Relaxed structures: Fm-3m TiN(100) on 4H SiC(10-10)

7 cells of TiN(100) on 2 of SiC(10-10), with [011] along [1-210]; the film is strained by +2.7% and −3.9% in the plane and +0.3% along its normal. The learned potential PET-MAD placed the film on the substrate, for up to three pairs of terminations. DFT then relaxed up to 6 Å on each side of the interface, with the rest of the substrate held and the rest of the film rigid, and the same atoms of each slab alone.

The interface (56 C, 42 N, 56 Si and 42 Ti atoms), relaxed in r2SCAN+rVV10:
196
Lattice="3.074 0 0 0 20.1256 0 0 0 43.2" pbc="T T F"
C 1.536 0.694 6.596
C 1.536 10.757 6.596
Si 1.536 2.399 6.658
Si 1.536 12.462 6.658
C 3.072 3.258 7.215
Si 3.072 9.985 7.206
C 3.072 13.321 7.215
Si 3.072 20.048 7.206
C 3.071 8.194 7.443
C 3.071 18.257 7.443
Si 3.072 5.066 7.512
Si 3.072 15.129 7.512
C 1.536 5.689 8.249
Si 1.535 7.62 8.177
C 1.536 15.752 8.249
Si 1.535 17.683 8.177
C 3.073 0.627 9.123
C 3.073 10.69 9.123
Si 0 2.467 9.158
Si 0 12.53 9.158
Si 1.536 0.002 9.994
C 1.536 3.169 9.982
C 1.536 8.179 10.031
Si 1.536 10.065 9.994
C 1.536 13.232 9.982
C 1.536 18.242 10.031
Si 1.537 5.047 10.054
Si 1.537 15.11 10.054
C 3.073 5.664 10.899
Si 0 7.579 10.892
C 3.073 15.727 10.899
Si 0 17.641 10.892
C 1.537 0.625 11.788
Si 1.537 2.516 11.788
C 1.537 10.687 11.788
Si 1.537 12.579 11.788
Si 0 0.001 12.675
C 0 3.147 12.675
Si 0 5.033 12.675
C 0 8.178 12.675
Si 0 10.064 12.675
C 0 13.21 12.675
Si 0 15.095 12.675
C 0 18.241 12.675
C 1.537 5.656 13.562
Si 1.537 7.548 13.562
C 1.537 15.719 13.562
Si 1.537 17.611 13.562
C 0 0.625 14.45
Si 0 2.516 14.45
C 0 10.687 14.45
Si 0 12.579 14.45
Si 1.537 0.001 15.337
C 1.537 3.147 15.337
Si 1.537 5.033 15.337
C 1.537 8.178 15.337
Si 1.537 10.064 15.337
C 1.537 13.21 15.337
Si 1.537 15.095 15.337
C 1.537 18.241 15.337
C 0 5.656 16.225
Si 0 7.548 16.225
C 0 15.719 16.225
Si 0 17.611 16.225
C 1.537 0.625 17.112
Si 1.537 2.516 17.112
C 1.537 10.687 17.112
Si 1.537 12.579 17.112
Si 0 0.001 17.999
C 0 3.147 17.999
Si 0 5.033 17.999
C 0 8.178 17.999
Si 0 10.064 17.999
C 0 13.21 17.999
Si 0 15.095 17.999
C 0 18.241 17.999
C 1.537 5.656 18.887
Si 1.537 7.548 18.887
C 1.537 15.719 18.887
Si 1.537 17.611 18.887
C 0 0.614 19.802
Si 0 2.518 19.827
C 0 10.692 19.752
Si 0 12.575 19.77
C 1.537 8.198 20.633
Si 1.537 10.069 20.621
Si 1.537 15.072 20.618
Si 1.537 0.024 20.732
C 1.537 3.142 20.74
Si 1.537 5.029 20.652
C 1.537 13.201 20.653
C 1.537 18.236 20.732
C 0 5.697 21.49
Si 0 7.581 21.498
C 0 15.677 21.483
Si 0.001 17.567 21.595
C 1.538 10.695 22.354
Si 1.538 12.524 22.43
C 1.538 0.63 22.526
Si 1.538 2.575 22.62
C 0.001 8.345 23.25
Si 0 14.842 23.152
Si 0 5.121 23.262
Si 0.001 10.211 23.27
C 0.001 13.021 23.338
Si 0.001 0.029 23.483
C 0.001 3.273 23.479
C 0.001 18.142 23.511
C 1.537 5.933 23.987
Si 1.538 7.713 24.025
C 1.537 15.459 23.961
Si 1.538 17.248 24.122
Ti 0.001 12.296 25.466
Ti 0.001 3.459 25.718
Ti 0.002 6.209 25.831
N 1.538 8.006 25.797
Ti 0.001 15.124 25.808
Ti 0.001 9.566 25.948
Ti 0.002 0.768 26.027
N 1.539 2.145 26.01
N 1.538 10.931 25.984
N 1.538 13.678 25.996
N 1.539 16.82 25.976
N 1.539 4.834 26.148
N 1.539 19.509 26.11
Ti 0.002 18.197 26.214
N 0.002 6.507 27.983
Ti 1.538 7.952 28.013
N 0.001 9.41 27.996
Ti 1.538 13.697 28.029
N 0.002 15.157 27.974
N 0.002 0.801 28.143
N 0.002 3.622 28.143
Ti 1.539 5.043 28.093
Ti 1.539 10.872 28.065
N 0.002 12.288 28.092
Ti 1.538 16.572 28.103
Ti 1.539 2.215 28.158
N 0.002 18.05 28.162
Ti 1.539 19.529 28.205
Ti 0.002 9.396 30.135
Ti 0.002 0.78 30.236
Ti 0.002 3.656 30.236
N 1.539 5.092 30.234
Ti 0.002 6.536 30.173
N 1.539 7.961 30.17
N 1.539 10.84 30.211
Ti 0.002 12.275 30.206
N 1.539 13.706 30.207
Ti 0.002 15.14 30.178
N 1.539 16.58 30.216
Ti 0.002 18.01 30.219
N 1.539 2.22 30.257
N 1.539 19.457 30.281
N 0.004 0.772 32.315
Ti 1.538 2.211 32.343
N 0.004 3.647 32.315
Ti 1.538 5.086 32.343
N 0.004 6.522 32.315
Ti 1.538 7.961 32.343
N 0.004 9.397 32.315
Ti 1.538 10.836 32.343
N 0.004 12.272 32.315
Ti 1.538 13.711 32.343
N 0.004 15.147 32.315
Ti 1.538 16.586 32.343
N 0.004 18.023 32.315
Ti 1.538 19.461 32.343
Ti 0.002 0.772 34.428
N 1.541 2.209 34.447
Ti 0.002 3.647 34.428
N 1.541 5.084 34.447
Ti 0.002 6.522 34.428
N 1.541 7.959 34.447
Ti 0.002 9.397 34.428
N 1.541 10.835 34.447
Ti 0.002 12.272 34.428
N 1.541 13.71 34.447
Ti 0.002 15.147 34.428
N 1.541 16.585 34.447
Ti 0.002 18.022 34.428
N 1.541 19.46 34.447
Ti 1.541 2.209 36.432
Ti 1.541 5.084 36.432
Ti 1.541 7.959 36.432
Ti 1.541 10.834 36.432
Ti 1.541 13.709 36.432
Ti 1.541 16.584 36.432
Ti 1.541 19.459 36.432
N 0.005 0.773 36.618
N 0.005 3.648 36.618
N 0.005 6.523 36.618
N 0.005 9.398 36.618
N 0.005 12.273 36.618
N 0.005 15.148 36.618
N 0.005 18.023 36.618

The strained slab of Fm-3m TiN(100) alone (42 N and 42 Ti atoms), relaxed in r2SCAN+rVV10:
84
Lattice="3.074 0 0 0 20.1256 0 0 0 24" pbc="T T F"
N 1.541 2.212 6.668
N 1.541 5.087 6.668
N 1.541 7.962 6.668
N 1.541 10.837 6.668
N 1.541 13.712 6.668
N 1.541 16.587 6.668
N 1.541 19.462 6.668
Ti 0.004 0.774 6.843
Ti 0.003 3.649 6.843
Ti 0.004 6.524 6.843
Ti 0.004 9.399 6.843
Ti 0.004 12.274 6.843
Ti 0.004 15.149 6.843
Ti 0.004 18.024 6.843
N 0.004 0.774 8.819
N 0.004 3.649 8.819
N 0.004 6.524 8.819
N 0.004 9.399 8.819
N 0.004 12.274 8.819
N 0.004 15.149 8.819
N 0.004 18.025 8.818
Ti 1.541 2.212 8.863
Ti 1.541 5.087 8.863
Ti 1.541 7.962 8.863
Ti 1.541 10.837 8.863
Ti 1.541 13.712 8.863
Ti 1.541 16.587 8.863
Ti 1.541 19.462 8.863
Ti 0.004 0.774 10.914
Ti 0.004 3.649 10.914
Ti 0.004 6.524 10.914
Ti 0.004 9.399 10.914
Ti 0.004 12.274 10.914
Ti 0.004 15.149 10.914
Ti 0.004 18.025 10.914
N 1.541 2.212 10.974
N 1.541 5.087 10.974
N 1.541 7.962 10.974
N 1.541 10.837 10.974
N 1.541 13.712 10.974
N 1.541 16.587 10.974
N 1.541 19.462 10.974
N 0.005 0.774 13.046
N 0.005 3.649 13.046
N 0.005 6.524 13.046
N 0.005 9.399 13.046
N 0.005 12.274 13.046
N 0.005 15.149 13.046
N 0.005 18.024 13.046
Ti 1.54 2.212 13.074
Ti 1.54 5.088 13.074
Ti 1.54 7.963 13.074
Ti 1.54 10.838 13.074
Ti 1.54 13.713 13.074
Ti 1.54 16.588 13.074
Ti 1.54 19.463 13.074
Ti 0.003 0.774 15.159
N 1.542 2.211 15.178
Ti 0.003 3.649 15.159
N 1.542 5.086 15.178
Ti 0.003 6.524 15.159
N 1.542 7.961 15.178
Ti 0.003 9.399 15.159
N 1.542 10.836 15.178
Ti 0.003 12.274 15.159
N 1.542 13.711 15.178
Ti 0.003 15.149 15.159
N 1.542 16.587 15.178
Ti 0.003 18.024 15.159
N 1.542 19.462 15.178
Ti 1.543 2.211 17.163
Ti 1.543 5.086 17.163
Ti 1.543 7.961 17.163
Ti 1.543 10.836 17.163
Ti 1.543 13.711 17.163
Ti 1.543 16.586 17.163
Ti 1.543 19.461 17.163
N 0.007 0.775 17.349
N 0.007 3.65 17.349
N 0.007 6.525 17.349
N 0.007 9.4 17.349
N 0.007 12.275 17.349
N 0.007 15.15 17.349
N 0.007 18.025 17.349
